Relaxed structures: P4/nmm ZrSiSe(001) on R3m GeTe(11-20)

6 cells of ZrSiSe(001) on 3 of GeTe(11-20), with [100] along [1-100]; the film is strained by +0.2% and −0.7% in the plane and +0.4% along its normal. The learned potential PET-MAD placed the film on the substrate, for up to three pairs of terminations. DFT then relaxed up to 6 Å on each side of the interface, with the rest of the substrate held and the rest of the film rigid, and the same atoms of each slab alone.

The interface (33 Ge, 24 Se, 24 Si, 33 Te and 24 Zr atoms), relaxed in r2SCAN+rVV10:
138
Lattice="-4.0385 6.0019 0 -8.92 -6.0019 0 0 0 53.76" pbc="T T F"
Te -9.135 -3.241 7.329
Te -8.854 2.761 7.329
Te -4.534 2.761 7.329
Ge -8.939 0.068 7.599
Ge -4.619 0.068 7.599
Ge -0.3 0.068 7.599
Ge -6.84 -3.065 9.21
Ge -6.559 2.937 9.21
Ge -2.24 2.937 9.21
Te -11.156 -0.219 9.403
Te -6.836 -0.219 9.403
Te -2.517 -0.219 9.403
Te -9.098 -3.207 11.596
Te -4.778 -3.207 11.596
Te -4.497 2.795 11.596
Ge -8.726 0.078 11.675
Ge -4.406 0.078 11.675
Ge -0.087 0.078 11.675
Ge -6.639 -3.014 13.66
Te -11.106 -0.207 13.66
Te -6.787 -0.207 13.66
Te -2.467 -0.207 13.66
Ge -6.358 2.988 13.66
Ge -2.038 2.988 13.66
Te -9.087 -3.208 15.748
Te -4.768 -3.208 15.748
Ge -8.658 -0.013 15.748
Ge -4.338 -0.013 15.748
Ge -0.019 -0.013 15.748
Te -4.487 2.794 15.748
Ge -6.639 -3.014 17.836
Te -11.106 -0.207 17.836
Te -6.787 -0.207 17.836
Te -2.467 -0.207 17.836
Ge -6.358 2.988 17.836
Ge -2.038 2.988 17.836
Te -9.087 -3.208 19.925
Te -4.768 -3.208 19.925
Ge -8.658 -0.013 19.925
Ge -4.338 -0.013 19.925
Ge -0.019 -0.013 19.925
Te -4.487 2.794 19.925
Ge -6.639 -3.014 22.013
Te -11.106 -0.207 22.013
Te -6.787 -0.207 22.013
Te -2.467 -0.207 22.013
Ge -6.358 2.988 22.013
Ge -2.038 2.988 22.013
Ge -8.736 0.085 23.983
Ge -4.419 0.074 23.991
Ge -0.096 0.088 23.987
Te -9.097 -3.204 24.059
Te -4.779 -3.203 24.071
Te -4.512 2.79 24.076
Te -6.875 -0.188 26.209
Te -2.518 -0.209 26.234
Te -11.201 -0.189 26.265
Ge -2.259 2.956 26.319
Ge -6.852 -3.031 26.361
Ge -6.551 2.938 26.363
Ge -4.638 0.084 28.029
Ge -8.955 0.132 28.085
Ge -0.323 0.15 28.094
Te -9.164 -3.174 28.172
Te -4.501 2.75 28.205
Te -4.846 -3.2 28.264
Se -7.466 -2.566 31.326
Se -4.492 -0.563 31.317
Se -9.504 0.41 31.326
Se -1.541 1.407 31.329
Se -6.525 2.42 31.325
Se -3.531 4.444 31.331
Zr -4.976 -3.073 32.433
Zr -9.968 -2.082 32.448
Zr -6.995 -0.074 32.448
Zr -4.022 1.933 32.446
Zr -7.953 -5.07 32.453
Zr -2 -1.081 32.451
Si -6.462 -4.073 34.594
Si -8.959 -3.576 34.604
Si -3.491 -2.077 34.594
Si -5.986 -1.574 34.599
Si -8.482 -1.075 34.596
Si -10.979 -0.573 34.603
Si -0.517 -0.073 34.598
Si -3.013 0.425 34.602
Si -5.509 0.928 34.595
Si -8.005 1.426 34.599
Si -2.536 2.927 34.597
Si -5.033 3.426 34.603
Zr -7.473 -2.575 36.764
Zr -4.499 -0.574 36.764
Zr -9.492 0.426 36.764
Zr -1.526 1.426 36.764
Zr -6.519 2.427 36.764
Zr -3.545 4.427 36.764
Se -7.95 -5.076 37.804
Se -4.977 -3.076 37.804
Se -9.969 -2.075 37.804
Se -2.003 -1.075 37.804
Se -6.996 -0.075 37.804
Se -4.022 1.926 37.804
Se -7.474 -2.574 39.986
Se -4.501 -0.574 39.986
Se -9.493 0.427 39.986
Se -1.527 1.427 39.986
Se -6.52 2.427 39.986
Se -3.547 4.428 39.986
Zr -7.951 -5.076 41.026
Zr -4.977 -3.075 41.026
Zr -9.97 -2.075 41.026
Zr -2.004 -1.075 41.026
Zr -6.997 -0.074 41.026
Zr -4.023 1.926 41.026
Si -6.464 -4.074 43.182
Si -8.96 -3.575 43.178
Si -3.491 -2.074 43.182
Si -5.987 -1.575 43.178
Si -8.484 -1.073 43.182
Si -10.98 -0.574 43.178
Si -0.518 -0.073 43.182
Si -3.014 0.426 43.178
Si -5.51 0.927 43.182
Si -8.007 1.426 43.178
Si -2.537 2.928 43.182
Si -5.033 3.427 43.178
Zr -7.473 -2.572 45.325
Zr -4.499 -0.571 45.325
Zr -9.492 0.429 45.325
Zr -1.526 1.429 45.325
Zr -6.519 2.43 45.325
Zr -3.545 4.43 45.325
Se -7.95 -5.072 46.46
Se -4.977 -3.071 46.46
Se -9.969 -2.071 46.46
Se -2.004 -1.071 46.46
Se -6.996 -0.07 46.46
Se -4.023 1.93 46.46

The strained slab of P4/nmm ZrSiSe(001) alone (24 Se, 24 Si and 24 Zr atoms), relaxed in r2SCAN+rVV10:
72
Lattice="-4.0385 6.0019 0 -8.92 -6.0019 0 0 0 28.8" pbc="T T F"
Se -7.47 -2.575 6.831
Se -4.497 -0.574 6.83
Se -9.49 0.426 6.831
Se -1.524 1.426 6.83
Se -6.517 2.427 6.831
Se -3.543 4.428 6.83
Zr -7.947 -5.076 7.955
Zr -4.974 -3.075 7.955
Zr -9.967 -2.075 7.955
Zr -2.001 -1.075 7.955
Zr -6.993 -0.074 7.955
Zr -4.02 1.927 7.955
Si -6.46 -4.076 10.105
Si -8.957 -3.575 10.112
Si -3.487 -2.075 10.105
Si -5.983 -1.575 10.113
Si -8.479 -1.075 10.105
Si -10.976 -0.574 10.113
Si -0.514 -0.074 10.105
Si -3.01 0.426 10.112
Si -5.506 0.926 10.105
Si -8.003 1.426 10.113
Si -2.533 2.926 10.105
Si -5.029 3.427 10.113
Zr -7.469 -2.575 12.272
Zr -4.496 -0.575 12.272
Zr -9.488 0.426 12.272
Zr -1.523 1.426 12.272
Zr -6.515 2.426 12.272
Zr -3.542 4.427 12.272
Se -7.946 -5.077 13.313
Se -4.973 -3.076 13.313
Se -9.966 -2.076 13.313
Se -2 -1.075 13.313
Se -6.992 -0.075 13.313
Se -4.019 1.926 13.313
Se -7.471 -2.575 15.494
Se -4.497 -0.574 15.494
Se -9.49 0.426 15.494
Se -1.524 1.427 15.494
Se -6.516 2.427 15.494
Se -3.543 4.428 15.494
Zr -7.947 -5.076 16.535
Zr -4.974 -3.076 16.535
Zr -9.966 -2.075 16.535
Zr -2 -1.075 16.535
Zr -6.993 -0.075 16.535
Zr -4.02 1.926 16.535
Si -6.461 -4.075 18.69
Si -8.957 -3.576 18.686
Si -3.487 -2.074 18.69
Si -5.984 -1.575 18.686
Si -8.48 -1.074 18.69
Si -10.976 -0.575 18.686
Si -0.514 -0.073 18.69
Si -3.01 0.426 18.686
Si -5.507 0.927 18.69
Si -8.003 1.426 18.686
Si -2.533 2.928 18.69
Si -5.03 3.427 18.686
Zr -7.469 -2.572 20.834
Zr -4.496 -0.571 20.834
Zr -9.488 0.429 20.834
Zr -1.522 1.429 20.834
Zr -6.515 2.43 20.834
Zr -3.542 4.43 20.834
Se -7.947 -5.072 21.969
Se -4.973 -3.072 21.969
Se -9.966 -2.071 21.969
Se -2 -1.071 21.969
Se -6.993 -0.071 21.969
Se -4.019 1.93 21.969
